Relaxed structures from a DFT study of the reaction SiH2Cl* → SiH2* + Cl* (decomposition of an adsorbed fragment; the group's Cl moves to a surface Si atom that is three or more bonds from its site, and its Si atom bonds to a surface Si atom that is two bonds from its site) at the two atoms of one dimer (Si-SiH2Cl and Si-Cl) on otherwise clean Si(001)-2×1, strained by +3.0% in its plane

They can include metastable forms and reference structures, such as a clean host or a free molecule. Learned potentials proposed many of the starting structures, and made any amorphous part.

A slab (Cl2H34Si113), relaxed in r2SCAN+rVV10 with the first 64 atoms held:
149
Lattice="15.836 0 0 0 15.836 0 0 0 25" pbc="T T F"
H 1.98 0.826 6
H 5.939 0.826 6
H 9.898 0.826 6
H 13.857 0.826 6
H 1.98 3.134 6
H 5.939 3.134 6
H 9.898 3.134 6
H 13.857 3.134 6
H 1.98 4.785 6
H 5.939 4.785 6
H 9.898 4.785 6
H 13.857 4.785 6
H 1.98 7.093 6
H 5.939 7.093 6
H 9.898 7.093 6
H 13.857 7.093 6
H 1.98 8.743 6
H 5.939 8.743 6
H 9.898 8.743 6
H 13.857 8.743 6
H 1.98 11.052 6
H 5.939 11.052 6
H 9.898 11.052 6
H 13.857 11.052 6
H 1.98 12.703 6
H 5.939 12.703 6
H 9.898 12.703 6
H 13.857 12.703 6
H 1.98 15.011 6
H 5.939 15.011 6
H 9.898 15.011 6
H 13.857 15.011 6
Si 1.98 1.98 6.942
Si 5.939 1.98 6.942
Si 9.898 1.98 6.942
Si 13.857 1.98 6.942
Si 1.98 5.939 6.942
Si 5.939 5.939 6.942
Si 9.898 5.939 6.942
Si 13.857 5.939 6.942
Si 1.98 9.898 6.942
Si 5.939 9.898 6.942
Si 9.898 9.898 6.942
Si 13.857 9.898 6.942
Si 1.98 13.857 6.942
Si 5.939 13.857 6.942
Si 9.898 13.857 6.942
Si 13.857 13.857 6.942
Si 0 1.98 8.273
Si 3.959 1.98 8.273
Si 7.918 1.98 8.273
Si 11.877 1.98 8.273
Si 0 5.939 8.273
Si 3.959 5.939 8.273
Si 7.918 5.939 8.273
Si 11.877 5.939 8.273
Si 0 9.898 8.273
Si 3.959 9.898 8.273
Si 7.918 9.898 8.273
Si 11.877 9.898 8.273
Si 0 13.857 8.273
Si 3.959 13.857 8.273
Si 7.918 13.857 8.273
Si 11.877 13.857 8.273
Si 3.982 0.003 9.604
Si 7.872 0.013 9.62
Si 11.882 0.011 9.622
Si 15.79 0 9.592
Si 11.952 3.948 9.582
Si 0.001 3.956 9.597
Si 3.994 3.953 9.584
Si 7.881 3.955 9.586
Si 3.962 7.925 9.593
Si 7.862 7.917 9.591
Si 11.926 7.93 9.581
Si 15.8 7.922 9.585
Si 4.006 11.871 9.608
Si 7.895 11.871 9.617
Si 11.905 11.866 9.628
Si 15.815 11.875 9.611
Si 9.926 3.944 10.765
Si 2.009 3.975 10.84
Si 1.95 7.92 10.833
Si 9.904 7.953 10.774
Si 2 11.86 10.841
Si 1.957 15.833 10.822
Si 9.87 0.035 10.898
Si 9.892 11.838 10.889
Si 5.93 3.946 11.002
Si 13.897 3.96 11.014
Si 5.902 7.932 11.006
Si 13.864 7.931 11.006
Si 13.866 11.862 11.048
Si 13.842 15.829 11.023
Si 5.921 0.008 11.051
Si 5.957 11.86 11.051
Si 9.954 5.942 11.94
Si 1.978 1.978 12.098
Si 1.999 5.946 12.125
Si 1.976 9.89 12.129
Si 1.973 13.855 12.103
Si 9.832 2.067 12.187
Si 9.861 9.844 12.189
Si 9.866 13.847 12.157
Si 5.867 5.937 12.327
Si 5.913 1.999 12.438
Si 13.914 1.979 12.393
Si 13.95 5.949 12.365
Si 5.896 9.871 12.449
Si 13.882 9.876 12.438
Si 5.91 13.854 12.421
Si 13.88 13.857 12.417
Si 8.053 5.941 13.271
Si 11.822 5.993 13.463
Si 0.155 1.892 13.63
Si 11.825 1.999 13.626
Si 3.814 2.084 13.626
Si 3.819 5.925 13.626
Si 3.79 9.913 13.631
Si 11.755 9.853 13.628
Si 3.815 13.751 13.629
Si 11.769 13.794 13.617
Si 0.141 13.939 13.628
Si 8 13.94 13.641
Si 7.985 2.025 13.727
Si 0.159 6.08 13.656
Si 7.975 9.743 13.717
Si 0.137 9.753 13.666
Si 2.951 -0.002 14.338
Si 1.005 3.996 14.32
Si 10.906 4.024 14.28
Si 0.997 11.837 14.322
Si 10.8 15.833 14.328
Si 8.814 11.844 14.389
Si 11.078 7.845 14.74
Si 11.047 11.834 14.702
Si 8.585 4.161 14.753
Si 8.676 7.66 14.767
Si 3.15 7.917 14.781
Si 8.597 0.039 14.897
Si 3.233 3.996 14.919
Si 3.222 11.844 14.93
Si 0.727 15.832 14.972
Si 0.713 7.913 15.107
Si 8.056 5.93 16.321
H 6.567 5.893 16.356
Cl 11.786 7.71 16.691
Cl 4.079 7.929 16.66
H 8.59 5.894 17.71

A slab (Cl2H34Si113, net moment 2 μB), relaxed in r2SCAN+rVV10 with the first 64 atoms held:
149
Lattice="15.836 0 0 0 15.836 0 0 0 25" pbc="T T F"
H 1.98 0.826 6
H 5.939 0.826 6
H 9.898 0.826 6
H 13.857 0.826 6
H 1.98 3.134 6
H 5.939 3.134 6
H 9.898 3.134 6
H 13.857 3.134 6
H 1.98 4.785 6
H 5.939 4.785 6
H 9.898 4.785 6
H 13.857 4.785 6
H 1.98 7.093 6
H 5.939 7.093 6
H 9.898 7.093 6
H 13.857 7.093 6
H 1.98 8.743 6
H 5.939 8.743 6
H 9.898 8.743 6
H 13.857 8.743 6
H 1.98 11.052 6
H 5.939 11.052 6
H 9.898 11.052 6
H 13.857 11.052 6
H 1.98 12.703 6
H 5.939 12.703 6
H 9.898 12.703 6
H 13.857 12.703 6
H 1.98 15.011 6
H 5.939 15.011 6
H 9.898 15.011 6
H 13.857 15.011 6
Si 1.98 1.98 6.942
Si 5.939 1.98 6.942
Si 9.898 1.98 6.942
Si 13.857 1.98 6.942
Si 1.98 5.939 6.942
Si 5.939 5.939 6.942
Si 9.898 5.939 6.942
Si 13.857 5.939 6.942
Si 1.98 9.898 6.942
Si 5.939 9.898 6.942
Si 9.898 9.898 6.942
Si 13.857 9.898 6.942
Si 1.98 13.857 6.942
Si 5.939 13.857 6.942
Si 9.898 13.857 6.942
Si 13.857 13.857 6.942
Si 0 1.98 8.273
Si 3.959 1.98 8.273
Si 7.918 1.98 8.273
Si 11.877 1.98 8.273
Si 0 5.939 8.273
Si 3.959 5.939 8.273
Si 7.918 5.939 8.273
Si 11.877 5.939 8.273
Si 0 9.898 8.273
Si 3.959 9.898 8.273
Si 7.918 9.898 8.273
Si 11.877 9.898 8.273
Si 0 13.857 8.273
Si 3.959 13.857 8.273
Si 7.918 13.857 8.273
Si 11.877 13.857 8.273
Si 3.986 0.004 9.612
Si 7.882 0.007 9.619
Si 11.876 0.011 9.623
Si 15.781 0.002 9.596
Si 11.937 3.945 9.585
Si 3.998 3.955 9.586
Si 7.896 3.955 9.588
Si 15.826 3.957 9.602
Si 3.978 7.925 9.589
Si 7.873 7.921 9.589
Si 11.921 7.93 9.575
Si 15.799 7.92 9.584
Si 4.007 11.87 9.607
Si 7.896 11.871 9.61
Si 11.891 11.868 9.626
Si 15.809 11.875 9.611
Si 1.952 0.001 10.82
Si 9.925 3.933 10.791
Si 2.007 3.968 10.839
Si 1.962 7.918 10.817
Si 9.908 7.942 10.776
Si 1.997 11.867 10.841
Si 9.869 0.039 10.901
Si 9.88 11.838 10.895
Si 13.835 0.005 11.031
Si 5.94 3.947 10.993
Si 13.882 3.948 11.017
Si 5.916 7.932 11.008
Si 13.859 7.922 10.999
Si 5.958 11.863 11.041
Si 13.855 11.877 11.04
Si 5.935 0.013 11.057
Si 9.984 5.942 11.943
Si 1.979 1.977 12.109
Si 2.02 5.955 12.116
Si 1.995 9.879 12.117
Si 1.974 13.86 12.111
Si 9.879 13.854 12.141
Si 9.864 2.038 12.199
Si 9.856 9.836 12.178
Si 5.919 5.932 12.324
Si 5.939 2.013 12.443
Si 13.867 1.983 12.426
Si 13.88 5.942 12.361
Si 5.934 9.882 12.441
Si 13.839 9.88 12.405
Si 5.925 13.848 12.418
Si 13.86 13.865 12.421
Si 8.1 5.942 13.279
Si 11.775 5.935 13.502
Si 0.135 1.877 13.631
Si 11.768 2.035 13.648
Si 3.829 2.084 13.624
Si 3.86 5.894 13.611
Si 0.12 5.982 13.59
Si 0.102 9.845 13.605
Si 11.742 9.833 13.626
Si 3.824 9.941 13.615
Si 3.827 13.76 13.625
Si 8.02 13.854 13.624
Si 11.748 13.856 13.61
Si 0.128 13.964 13.63
Si 8.007 2.123 13.735
Si 8.006 9.768 13.723
Si 2.956 0.004 14.34
Si 1.042 3.946 14.324
Si 1.022 11.891 14.328
Si 8.75 0.048 14.592
Si 11.032 0.028 14.627
Si 8.741 11.831 14.619
Si 11.025 11.845 14.614
Si 11.09 4.039 14.704
Si 11.087 7.83 14.739
Si 0.851 7.91 14.734
Si 3.267 7.915 14.74
Si 8.698 4.211 14.783
Si 8.675 7.676 14.779
Si 3.259 3.99 14.937
Si 3.24 11.854 14.932
Si 0.73 0.001 14.988
H 6.508 5.926 16.262
Si 7.998 5.941 16.313
Cl 11.819 7.747 16.689
Cl 3.962 7.931 16.701
H 8.433 5.946 17.739

A slab (Cl2H34Si113), relaxed in r2SCAN+rVV10 with the first 64 atoms held:
149
Lattice="15.836 0 0 0 15.836 0 0 0 25" pbc="T T F"
H 1.98 0.826 6
H 5.939 0.826 6
H 9.898 0.826 6
H 13.857 0.826 6
H 1.98 3.134 6
H 5.939 3.134 6
H 9.898 3.134 6
H 13.857 3.134 6
H 1.98 4.785 6
H 5.939 4.785 6
H 9.898 4.785 6
H 13.857 4.785 6
H 1.98 7.093 6
H 5.939 7.093 6
H 9.898 7.093 6
H 13.857 7.093 6
H 1.98 8.743 6
H 5.939 8.743 6
H 9.898 8.743 6
H 13.857 8.743 6
H 1.98 11.052 6
H 5.939 11.052 6
H 9.898 11.052 6
H 13.857 11.052 6
H 1.98 12.703 6
H 5.939 12.703 6
H 9.898 12.703 6
H 13.857 12.703 6
H 1.98 15.011 6
H 5.939 15.011 6
H 9.898 15.011 6
H 13.857 15.011 6
Si 1.98 1.98 6.942
Si 5.939 1.98 6.942
Si 9.898 1.98 6.942
Si 13.857 1.98 6.942
Si 1.98 5.939 6.942
Si 5.939 5.939 6.942
Si 9.898 5.939 6.942
Si 13.857 5.939 6.942
Si 1.98 9.898 6.942
Si 5.939 9.898 6.942
Si 9.898 9.898 6.942
Si 13.857 9.898 6.942
Si 1.98 13.857 6.942
Si 5.939 13.857 6.942
Si 9.898 13.857 6.942
Si 13.857 13.857 6.942
Si 0 1.98 8.273
Si 3.959 1.98 8.273
Si 7.918 1.98 8.273
Si 11.877 1.98 8.273
Si 0 5.939 8.273
Si 3.959 5.939 8.273
Si 7.918 5.939 8.273
Si 11.877 5.939 8.273
Si 0 9.898 8.273
Si 3.959 9.898 8.273
Si 7.918 9.898 8.273
Si 11.877 9.898 8.273
Si 0 13.857 8.273
Si 3.959 13.857 8.273
Si 7.918 13.857 8.273
Si 11.877 13.857 8.273
Si 3.985 0.004 9.611
Si 7.882 0.007 9.622
Si 11.866 0.009 9.631
Si 15.778 0 9.596
Si 11.942 3.947 9.586
Si 4.008 3.951 9.579
Si 7.899 3.956 9.588
Si 15.828 3.955 9.597
Si 3.971 7.925 9.589
Si 7.869 7.921 9.59
Si 11.918 7.932 9.582
Si 15.795 7.922 9.584
Si 4.016 11.874 9.601
Si 7.903 11.873 9.613
Si 11.904 11.867 9.625
Si 15.813 11.876 9.607
Si 9.93 3.937 10.793
Si 2.015 3.955 10.819
Si 1.955 7.919 10.82
Si 9.902 7.963 10.788
Si 2.007 11.877 10.824
Si 1.95 15.834 10.82
Si 9.861 0.02 10.929
Si 9.896 11.847 10.891
Si 5.943 3.94 10.997
Si 13.889 3.952 11.018
Si 5.905 7.938 11.004
Si 13.86 7.932 11.003
Si 5.962 11.869 11.042
Si 13.869 11.872 11.043
Si 13.831 15.829 11.031
Si 5.93 0.005 11.057
Si 9.972 5.948 11.943
Si 1.981 1.977 12.103
Si 1.998 5.937 12.099
Si 1.976 9.897 12.108
Si 1.976 13.857 12.11
Si 9.849 2.048 12.216
Si 9.864 9.861 12.181
Si 9.876 13.835 12.185
Si 5.905 5.935 12.315
Si 5.932 2 12.445
Si 13.89 1.977 12.409
Si 13.919 5.949 12.36
Si 5.942 9.885 12.439
Si 13.855 9.883 12.421
Si 5.934 13.848 12.429
Si 13.86 13.854 12.425
Si 8.08 5.957 13.278
Si 11.807 5.987 13.482
Si 0.143 1.876 13.632
Si 3.822 2.082 13.626
Si 3.852 5.839 13.613
Si 0.152 6.038 13.613
Si 0.126 9.789 13.624
Si 11.745 9.903 13.62
Si 3.829 9.995 13.619
Si 11.766 13.743 13.641
Si 3.827 13.757 13.625
Si 8.019 13.842 13.648
Si 0.129 13.956 13.628
Si 7.995 2.047 13.742
Si 11.808 1.995 13.651
Si 8.016 9.808 13.712
Si 2.949 0.001 14.337
Si 1.019 3.959 14.331
Si 2.959 7.913 14.322
Si 0.999 11.872 14.331
Si 10.97 4.026 14.403
Si 10.925 15.804 14.455
Si 8.679 0.008 14.715
Si 11.096 7.878 14.721
Si 8.628 4.186 14.763
Si 8.686 7.702 14.752
Si 8.689 11.836 14.796
Si 11.093 11.826 14.821
Si 3.245 3.966 14.983
Si 0.737 7.911 14.979
Si 3.221 11.874 14.966
Si 0.724 15.832 14.995
H 6.568 5.94 16.314
Si 8.061 5.97 16.305
Cl 11.801 7.758 16.679
Cl 7.942 11.86 16.742
H 8.547 5.952 17.712

A slab (Cl2H34Si113), relaxed in r2SCAN+rVV10 with the first 64 atoms held:
149
Lattice="15.836 0 0 0 15.836 0 0 0 25" pbc="T T F"
H 1.98 0.826 6
H 5.939 0.826 6
H 9.898 0.826 6
H 13.857 0.826 6
H 1.98 3.134 6
H 5.939 3.134 6
H 9.898 3.134 6
H 13.857 3.134 6
H 1.98 4.785 6
H 5.939 4.785 6
H 9.898 4.785 6
H 13.857 4.785 6
H 1.98 7.093 6
H 5.939 7.093 6
H 9.898 7.093 6
H 13.857 7.093 6
H 1.98 8.743 6
H 5.939 8.743 6
H 9.898 8.743 6
H 13.857 8.743 6
H 1.98 11.052 6
H 5.939 11.052 6
H 9.898 11.052 6
H 13.857 11.052 6
H 1.98 12.703 6
H 5.939 12.703 6
H 9.898 12.703 6
H 13.857 12.703 6
H 1.98 15.011 6
H 5.939 15.011 6
H 9.898 15.011 6
H 13.857 15.011 6
Si 1.98 1.98 6.942
Si 5.939 1.98 6.942
Si 9.898 1.98 6.942
Si 13.857 1.98 6.942
Si 1.98 5.939 6.942
Si 5.939 5.939 6.942
Si 9.898 5.939 6.942
Si 13.857 5.939 6.942
Si 1.98 9.898 6.942
Si 5.939 9.898 6.942
Si 9.898 9.898 6.942
Si 13.857 9.898 6.942
Si 1.98 13.857 6.942
Si 5.939 13.857 6.942
Si 9.898 13.857 6.942
Si 13.857 13.857 6.942
Si 0 1.98 8.273
Si 3.959 1.98 8.273
Si 7.918 1.98 8.273
Si 11.877 1.98 8.273
Si 0 5.939 8.273
Si 3.959 5.939 8.273
Si 7.918 5.939 8.273
Si 11.877 5.939 8.273
Si 0 9.898 8.273
Si 3.959 9.898 8.273
Si 7.918 9.898 8.273
Si 11.877 9.898 8.273
Si 0 13.857 8.273
Si 3.959 13.857 8.273
Si 7.918 13.857 8.273
Si 11.877 13.857 8.273
Si 3.984 0.004 9.614
Si 7.88 0.004 9.624
Si 11.871 0.008 9.627
Si 15.777 0.001 9.596
Si 11.941 3.946 9.588
Si 4.006 3.951 9.58
Si 7.899 3.956 9.59
Si 15.824 3.956 9.6
Si 3.972 7.925 9.591
Si 7.872 7.924 9.596
Si 11.92 7.933 9.581
Si 15.794 7.921 9.585
Si 4.012 11.873 9.599
Si 7.893 11.871 9.605
Si 11.904 11.867 9.621
Si 15.811 11.876 9.606
Si 1.948 0 10.822
Si 9.929 3.934 10.794
Si 2.013 3.957 10.82
Si 1.955 7.919 10.821
Si 9.907 7.953 10.789
Si 2.004 11.878 10.823
Si 9.865 0.024 10.913
Si 9.886 11.843 10.869
Si 13.831 0.004 11.033
Si 5.943 3.944 10.996
Si 13.887 3.954 11.027
Si 5.907 7.934 11.009
Si 13.859 7.923 11.006
Si 5.955 11.867 11.037
Si 13.867 11.872 11.042
Si 5.93 0.011 11.061
Si 9.987 5.945 11.952
Si 1.978 1.979 12.106
Si 1.997 5.937 12.103
Si 1.976 9.897 12.107
Si 9.877 13.832 12.146
Si 1.974 13.858 12.108
Si 9.863 2.034 12.207
Si 9.86 9.862 12.174
Si 5.916 5.932 12.324
Si 5.936 2.011 12.45
Si 13.866 1.983 12.425
Si 13.899 5.948 12.379
Si 5.934 9.887 12.437
Si 13.861 9.88 12.416
Si 5.924 13.846 12.42
Si 13.861 13.861 12.418
Si 8.097 5.948 13.281
Si 11.784 5.947 13.509
Si 0.133 1.882 13.63
Si 3.823 2.088 13.627
Si 3.855 5.838 13.615
Si 0.145 6.037 13.613
Si 0.128 9.789 13.625
Si 11.751 9.866 13.616
Si 3.825 9.997 13.621
Si 3.823 13.758 13.626
Si 8.019 13.827 13.628
Si 11.755 13.819 13.616
Si 0.127 13.958 13.627
Si 11.769 2.039 13.652
Si 8.007 2.104 13.743
Si 8.011 9.802 13.71
Si 2.953 0.005 14.338
Si 1.017 3.961 14.332
Si 2.962 7.912 14.324
Si 0.999 11.874 14.333
Si 8.725 0.022 14.624
Si 11 0.012 14.564
Si 11.086 4.047 14.709
Si 11.092 7.857 14.724
Si 11.072 11.841 14.725
Si 8.692 4.214 14.786
Si 8.68 7.701 14.762
Si 8.664 11.833 14.799
Si 0.727 0 14.987
Si 3.243 3.968 14.987
Si 0.739 7.909 14.977
Si 3.222 11.876 14.975
H 6.519 5.961 16.265
Si 8.011 5.971 16.306
Cl 11.808 7.785 16.681
Cl 7.989 11.875 16.765
H 8.445 5.982 17.732
